Relaxed surfaces of Cs2Ba2TiNb2O10 (Amm2)

Miller indices refer to the conventional cell with roughly a = 31.8 Å, b = 5.8 Å, c = 5.8 Å. A slab's termination, or an adsorbate's site, needn't be the most stable one. Unless it was free, the lattice is the bulk crystal's, which may come from another functional.

A (100) slab (4 Ba, 4 Cs, 4 Nb, 20 O and 2 Ti atoms), relaxed in r2SCAN with the first 24 atoms held:
34
Lattice="4.0921 0 0 -0.0163 4.0921 0 0 0 45.3281" pbc="T T F"
Ba 2.012 2.071 12.748
O 0.039 4.037 12.748
O 0.021 1.995 14.731
O 2.081 4.063 14.731
Nb 4.02 0.072 14.877
O 0.019 4.057 16.707
Cs 2.033 2.051 17.306
Cs -0.01 4.086 20.149
O 2.005 2.079 20.744
Nb 2.11 1.974 22.572
O 2.016 0.052 22.718
O 4.031 2.076 22.718
O 1.98 2.104 24.711
Ba 0.011 4.065 24.718
O 2.014 0.104 26.671
Ti 2.136 1.949 26.67
O 3.98 2.078 26.671
O 1.976 2.107 28.643
Ba 0.014 4.062 28.643
O 2.014 0.104 30.616
Ti 2.136 1.949 30.616
O 3.98 2.078 30.616
O 1.98 2.104 32.576
Ba 0.011 4.065 32.569
Cs 2.031 2.053 8.182
O 0.02 4.056 8.79
Nb 4.02 0.072 10.617
O 0.025 1.995 10.763
O 2.081 4.059 10.763
O 2.011 0.053 34.571
O 4.031 2.081 34.571
Nb 2.111 1.974 34.718
O 2.005 2.079 36.543
Cs -0.007 4.083 37.146

A (011) slab (12 Ba, 12 Cs, 12 Nb, 60 O and 6 Ti atoms), relaxed in r2SCAN with the first 34 atoms held:
102
Lattice="4.0921 0 0 0 31.7908 0 0 0 26.7268" pbc="T T F"
Ba 2.063 0 12.318
Cs 2.043 4.558 12.339
O 2.071 7.996 12.31
O 0.044 9.97 12.313
O 2.096 11.962 12.286
O 0.096 13.923 12.312
O 2.1 15.895 12.282
O 0.096 17.868 12.312
O 2.096 19.828 12.286
O 0.044 21.82 12.313
O 2.071 23.795 12.31
Cs 2.043 27.233 12.339
O 4.055 1.983 12.394
Nb 1.966 9.824 12.415
Ti 1.94 13.922 12.441
Ti 1.94 17.868 12.441
Nb 1.966 21.967 12.415
O 4.055 29.807 12.394
Nb 0.055 2.129 14.318
O 2.06 9.97 14.337
O 2.062 13.923 14.286
O 2.062 17.868 14.286
O 2.06 21.82 14.337
Nb 0.055 29.662 14.318
O 4.02 0 14.445
O 1.979 1.983 14.418
O 4.04 3.959 14.425
Cs 4.069 7.401 14.396
Ba 4.048 11.97 14.417
Ba 4.045 15.895 14.42
Ba 4.048 19.821 14.417
Cs 4.069 24.39 14.396
O 4.04 27.832 14.425
O 1.979 29.807 14.418
O 2.156 8.356 7.828
O 2.156 23.435 7.828
Cs 2.054 4.38 8.022
Cs 2.054 27.411 8.022
O 2.171 12.035 8.152
O 2.171 19.755 8.152
O 4.065 1.889 8.328
O 2.162 15.895 8.266
O 4.065 29.901 8.328
Ba 2.05 0 8.397
O 0.089 10.133 8.409
Nb 1.964 10.063 8.41
O 0.171 13.955 8.357
Ti 1.94 13.981 8.443
O 0.171 17.836 8.357
Ti 1.94 17.81 8.443
O 0.089 21.658 8.409
Nb 1.964 21.727 8.41
Cs 4.067 7.554 9.979
Cs 4.067 24.236 9.979
Nb 0.026 2.154 10.19
O 4.063 4 10.17
O 4.063 27.791 10.17
Nb 0.026 29.637 10.19
O 4.054 0 10.342
O 2.011 1.982 10.308
O 2.096 9.965 10.325
Ba 4.063 12.04 10.302
O 2.088 13.921 10.296
Ba 4.063 15.895 10.278
O 2.088 17.87 10.296
Ba 4.063 19.751 10.302
O 2.096 21.826 10.325
O 2.011 29.809 10.308
Ba 2.052 0 16.337
O 0.012 9.958 16.4
O 2.064 11.989 16.391
O 0.057 13.93 16.435
O 2.073 15.895 16.403
O 0.057 17.861 16.435
O 2.064 19.801 16.391
O 0.012 21.833 16.4
O 4.026 1.962 16.462
Nb 1.989 9.756 16.474
Ti 1.951 13.902 16.478
Ti 1.951 17.889 16.478
Nb 1.989 22.035 16.474
O 4.026 29.828 16.462
O 2.044 7.928 16.571
O 2.044 23.863 16.571
Cs 2.055 4.404 16.683
Cs 2.055 27.387 16.683
O 1.948 1.834 18.339
O 2.051 10.08 18.345
Ba 4.05 11.925 18.296
O 2.065 13.93 18.344
Ba 4.038 15.895 18.292
O 2.065 17.861 18.344
Ba 4.05 19.866 18.296
O 2.051 21.71 18.345
O 1.948 29.957 18.339
Nb 0.068 1.936 18.376
Nb 0.068 29.854 18.376
Cs 4.057 7.578 18.695
Cs 4.057 24.212 18.695
O 3.96 0 18.871
O 3.985 3.641 18.939
O 3.985 28.15 18.939

A (211) slab (12 Ba, 12 Cs, 12 Nb, 60 O and 6 Ti atoms), relaxed in r2SCAN with the first 43 atoms held:
102
Lattice="4.0921 0 0 0.0326 32.8274 0 0 0 29.7153" pbc="T T F"
Nb 0.088 3.1 12.635
O 0.077 11.193 12.648
O 2.111 19.37 12.564
O 2.011 2.934 12.696
Nb 1.998 11.026 12.71
Cs 2.092 28.925 13.013
O 2.128 13.129 13.118
O 4.073 4.845 13.195
Ba 4.097 21.228 13.178
O 0.128 15.022 13.632
O 2.109 23.185 13.6
O 4.104 31.404 13.709
Ti 1.973 14.989 13.757
Cs 0.01 8.186 14.024
Ba 2.08 0.516 14.13
O 2.132 16.939 14.095
Cs 0.026 25.659 14.297
O 2.093 10.689 14.608
O 0.128 18.842 14.616
O 4.071 2.418 14.698
Ti 1.973 18.81 14.741
O 2.128 20.747 15.079
Ba 4.081 12.605 15.184
O 4.089 28.984 15.183
Cs 2.059 4.925 15.286
O 2.094 14.53 15.544
Nb 0.104 30.783 15.536
O 0.077 22.669 15.602
Nb 1.998 22.786 15.738
O 2.028 30.899 15.67
O 2.088 8.262 16.116
O 2.104 24.582 16.092
Ba 4.078 16.406 16.165
O 4.069 32.814 16.189
O 2.094 18.349 16.527
Nb 0.072 2.08 16.598
O 0.061 10.173 16.611
O 1.995 1.914 16.658
Nb 1.982 10.006 16.673
Cs 2.075 27.904 16.976
O 2.112 12.109 17.081
Ba 4.081 20.208 17.141
O 4.056 3.825 17.157
O 2.176 10.939 7.824
Nb 1.993 12.376 8.869
O 0.108 12.467 8.899
Cs 0.091 22.168 8.86
O 2.203 14.373 9.045
Cs 2.101 30.233 9.071
Cs 4.091 9.559 9.621
O 0.193 16.13 9.805
O 4.112 32.528 9.823
Ti 1.963 16.052 9.866
O 2.189 18.048 10.109
Ba 2.086 1.504 10.336
O 2.121 11.758 10.679
O 0.178 19.926 10.651
O 2.178 21.847 10.711
O 4.071 3.383 10.761
Ti 1.999 19.726 10.803
O 4.108 30.039 11.084
Cs 2.098 5.753 11.208
Ba 4.088 13.697 11.264
O 2.17 25.341 11.428
O 2.117 15.57 11.639
O 0.107 23.456 11.621
Nb 0.086 31.807 11.586
O 2.057 31.947 11.7
Nb 2.027 23.595 11.754
O 2.109 9.293 12.095
O 4.057 1.023 12.227
Ba 4.094 17.428 12.19
O 2.08 22.114 17.52
O 0.084 13.963 17.634
O 4.068 30.408 17.572
Ti 1.982 13.991 17.726
Ba 2.099 32.305 17.993
Cs 4.063 7.377 18.133
O 2.105 15.839 18.065
O 2.093 9.727 18.539
O 4.044 1.341 18.622
O 0.068 17.736 18.593
Ti 1.994 17.847 18.728
Cs 4.098 25.059 18.843
Ba 4.065 11.635 18.976
O 2.082 19.623 19.001
Nb 0.121 29.85 19.413
O 1.992 29.967 19.366
O 2.085 13.463 19.498
O 0.022 21.611 19.479
O 4.021 28.07 19.464
Cs 2.076 3.531 19.722
Nb 2.046 21.905 19.707
Ba 4.07 15.504 19.98
O 2.057 23.619 20.117
O 1.968 0.649 20.361
O 4.003 31.552 20.445
Nb 0.078 0.708 20.457
O 2.074 17.251 20.471
Ba 4.09 19.456 21.017
O 2.057 20.98 21.327
O 4.001 2.136 21.507

A (211) slab (20 Ba, 20 Cs, 20 Nb, 100 O and 10 Ti atoms), relaxed in r2SCAN with the first 43 atoms held:
170
Lattice="4.0921 0 0 0.0326 32.8274 0 0 0 37.6411" pbc="T T F"
O 2.094 18.349 16.527
Nb 0.072 2.08 16.598
O 0.061 10.173 16.611
O 1.995 1.914 16.658
Nb 1.982 10.006 16.673
Cs 2.075 27.904 16.976
O 2.112 12.109 17.081
Ba 4.081 20.208 17.141
O 4.056 3.825 17.157
O 0.112 14.002 17.595
O 2.093 22.165 17.562
Ti 1.956 13.969 17.72
O 4.087 30.384 17.672
Cs 4.086 7.165 17.987
O 2.116 15.919 18.058
Ba 2.096 32.324 18.093
Cs 4.102 24.639 18.26
O 2.077 9.669 18.571
O 0.112 17.821 18.579
O 4.055 1.398 18.661
Ti 1.956 17.79 18.704
O 2.112 19.727 19.042
Ba 4.064 11.585 19.147
O 4.073 27.964 19.146
Cs 2.043 3.905 19.249
O 2.078 13.509 19.507
Nb 0.088 29.763 19.499
O 0.061 21.649 19.565
O 2.011 29.879 19.632
Nb 1.982 21.765 19.701
O 2.071 7.242 20.079
Ba 4.062 15.386 20.128
O 2.088 23.562 20.055
O 4.053 31.793 20.152
O 2.078 17.329 20.49
O 1.979 0.893 20.621
Nb 0.055 1.059 20.56
Nb 1.966 8.986 20.636
O 0.044 9.153 20.574
Cs 2.059 26.884 20.939
O 2.096 11.089 21.044
O 4.04 2.805 21.12
Ba 4.064 19.188 21.104
O 2.168 11.053 7.768
Cs 0.102 22.018 8.717
Nb 1.986 12.446 8.872
O 0.104 12.496 8.952
O 2.203 14.413 8.995
Cs 2.092 30.377 9.026
Cs 4.083 9.594 9.497
O 0.188 16.128 9.83
O 4.104 32.582 9.832
Ti 1.956 16.07 9.883
O 2.194 18.038 10.12
Ba 2.066 1.555 10.374
O 2.186 21.76 10.53
O 2.124 11.793 10.688
O 0.181 19.891 10.697
O 4.07 3.383 10.779
Ti 1.993 19.72 10.82
O 4.104 30.085 11.055
Cs 2.068 5.802 11.16
Ba 4.083 13.712 11.317
O 2.174 25.15 11.255
O 0.116 23.278 11.586
Nb 0.076 31.853 11.594
O 2.111 15.573 11.652
Nb 2.039 23.418 11.652
O 2.051 31.98 11.709
O 2.09 9.276 11.991
Ba 4.09 17.42 12.218
O 4.058 1.053 12.26
Nb 1.993 10.985 12.635
O 0.074 11.189 12.63
O 2.116 19.421 12.6
O 2.016 2.982 12.709
Nb 0.049 3.163 12.661
Cs 2.088 28.892 12.881
O 4.071 4.967 13.09
O 2.109 13.158 13.159
Ba 0.03 21.131 13.283
O 2.13 23.113 13.53
O 0.119 15.048 13.702
O 4.095 31.399 13.692
Ti 1.97 14.966 13.8
Cs 0.025 25.465 13.917
Cs 4.092 8.238 13.973
O 2.129 16.965 14.114
Ba 2.069 0.517 14.183
O 2.093 10.645 14.549
O 0.12 18.828 14.646
O 4.063 2.476 14.696
Ti 1.982 18.762 14.769
O 2.125 20.757 15.088
O 4.086 28.976 15.119
Ba 4.078 12.573 15.173
Cs 2.058 4.964 15.311
Nb 0.101 30.751 15.542
O 2.096 14.533 15.581
O 0.082 22.663 15.591
O 2.021 30.889 15.663
Nb 2.013 22.771 15.754
O 2.119 24.591 15.963
O 4.037 0.003 16.143
O 2.086 8.262 16.107
Ba 4.08 16.387 16.196
O 0.09 12.968 21.544
O 2.073 21.171 21.518
O 4.064 29.343 21.566
Ti 1.941 12.975 21.674
Cs 4.069 6.133 21.977
O 2.094 14.861 21.995
Ba 2.08 31.315 22.065
Cs 4.079 23.636 22.286
O 2.063 8.609 22.523
O 0.084 16.785 22.515
O 4.038 0.445 22.643
Ti 1.942 16.827 22.669
O 2.079 18.673 23.002
Ba 4.052 10.569 23.058
O 4.069 26.891 23.084
Cs 2.035 2.848 23.281
Nb 0.072 28.692 23.396
O 2.058 12.466 23.465
O 0.034 20.668 23.504
O 2.006 28.824 23.46
Nb 1.977 20.857 23.747
Ba 4.046 14.401 24.027
O 4.067 30.78 24.012
O 2.052 22.617 24.13
O 2.057 6.134 24.172
O 2.054 16.266 24.425
O 0.018 8.111 24.54
Nb 0.039 0.079 24.562
Nb 1.981 7.94 24.612
O 2.003 32.742 24.551
O 2.075 10.033 24.984
Ba 4.052 18.248 25.05
Cs 2.077 25.858 25.096
O 4.034 1.782 25.234
O 0.053 11.921 25.51
O 2.039 20.118 25.474
O 4.052 28.384 25.468
Ti 1.951 11.952 25.591
Ba 2.072 30.275 25.778
O 2.072 13.805 25.955
Cs 4.055 5.333 26.135
O 2.053 7.717 26.481
O 0.039 15.723 26.472
O 4.055 32.062 26.505
Ti 1.952 15.818 26.587
Ba 4.045 9.606 26.874
O 2.049 17.607 26.883
Cs 4.074 23.069 27.019
Nb 0.106 27.873 27.344
O 1.979 27.999 27.25
O 2.056 11.438 27.375
O 4.077 19.559 27.437
O 4.02 26.096 27.485
Cs 2.056 1.458 27.703
Nb 2.013 19.824 27.692
Ba 4.035 13.453 27.834
O 2.029 21.536 28.135
O 1.985 31.369 28.206
O 2.045 15.234 28.342
Nb 0.098 31.422 28.353
O 3.989 29.46 28.492
Ba 4.05 17.326 28.905
O 2.018 18.872 29.281
O 3.997 -0.003 29.43

A (111) slab (12 Ba, 12 Cs, 12 Nb, 60 O and 6 Ti atoms), relaxed in r2SCAN with the first 36 atoms held:
102
Lattice="4.0921 0 0 0.0163 32.0531 0 0 0 28.4039" pbc="T T F"
O 2.078 13.823 12.097
O 4.071 29.818 12.249
Ba 2.08 31.795 12.426
Ba 4.062 15.761 12.482
O 2.078 17.735 12.6
O 4.055 1.699 12.755
Cs 2.043 4.26 13.028
Ba 4.064 19.655 12.98
O 2.077 21.649 13.156
O 2.071 7.673 13.439
Cs 4.086 24.19 13.542
O 0.044 9.631 13.694
Nb 1.966 9.473 13.777
O 2.096 11.611 13.921
O 4.056 27.599 14.011
Nb 0.072 29.428 14.138
O 0.096 13.552 14.198
Ti 1.94 13.535 14.325
O 1.995 29.56 14.256
O 2.1 15.512 14.42
O 4.037 31.524 14.535
Nb 0.055 1.598 14.682
O 0.096 17.464 14.701
O 1.979 1.441 14.763
Ti 1.94 17.449 14.829
O 2.096 19.412 14.926
O 4.04 3.4 15.021
O 0.044 21.385 15.207
Nb 1.966 21.517 15.327
Cs 4.069 6.817 15.432
O 2.071 23.343 15.456
O 2.06 9.373 15.702
Cs 2.043 26.749 15.923
Ba 4.048 11.346 16.036
O 2.062 13.3 16.155
O 4.055 29.296 16.307
O 4.093 30.527 8.261
Ba 2.049 0.149 8.493
O 4.069 2.159 8.649
Ba 0.045 16.423 8.617
Cs 2.06 4.512 8.701
O 2.105 18.246 8.734
O 2.141 8.566 9.022
Ba 4.083 20.268 9.057
Cs 4.075 24.598 9.231
O 2.076 22.088 9.264
O 2.163 12.217 9.722
Nb 1.962 10.177 9.791
O 0.08 10.318 9.761
O 4.089 28.071 9.845
Nb 0.021 29.873 9.978
O 0.131 14.144 10.066
O 2.14 15.921 10.147
O 2.033 30.118 10.225
Ti 1.96 13.989 10.312
O 4.052 0.063 10.509
Nb 0.038 2.119 10.515
O 0.082 17.973 10.648
O 2.008 1.983 10.655
Ti 2.011 18.088 10.673
O 4.052 3.976 10.818
O 2.086 19.917 10.914
Cs 4.063 7.44 11.109
O 0.032 21.938 11.192
Nb 2.008 22.17 11.18
O 2.058 24.002 11.334
O 2.087 9.906 11.663
Cs 2.055 27.298 11.71
Ba 4.059 11.865 12.002
Ba 2.059 31.294 16.289
Ba 4.039 15.087 16.587
O 2.066 17.242 16.727
O 4.049 1.081 16.881
Ba 4.038 19.08 16.93
Cs 2.063 3.638 17.324
O 2.084 21.07 17.274
O 2.06 7.111 17.669
O 0.018 9.113 17.791
Nb 1.974 8.975 17.899
O 2.079 11.071 17.975
Nb 0.079 29.228 18.243
O 2 29.284 18.158
O 0.064 12.973 18.269
Ti 1.934 13.031 18.538
O 2.084 15.043 18.511
Cs 4.039 23.508 18.451
O 0.122 16.948 18.596
Ti 1.881 16.867 18.614
Nb 0.072 0.82 18.746
O 1.976 0.589 18.756
O 0.058 20.635 19.044
Nb 1.938 20.617 19.2
O 2.146 18.696 19.32
O 4.04 27.771 19.295
O 4.033 30.829 19.3
O 4.036 2.404 19.517
Cs 4.051 6.706 19.8
O 2.044 8.944 19.778
Ba 4.029 10.939 20.017
O 2.007 12.561 20.209
O 2.121 22.074 20.215
Cs 2.08 29.183 21.082
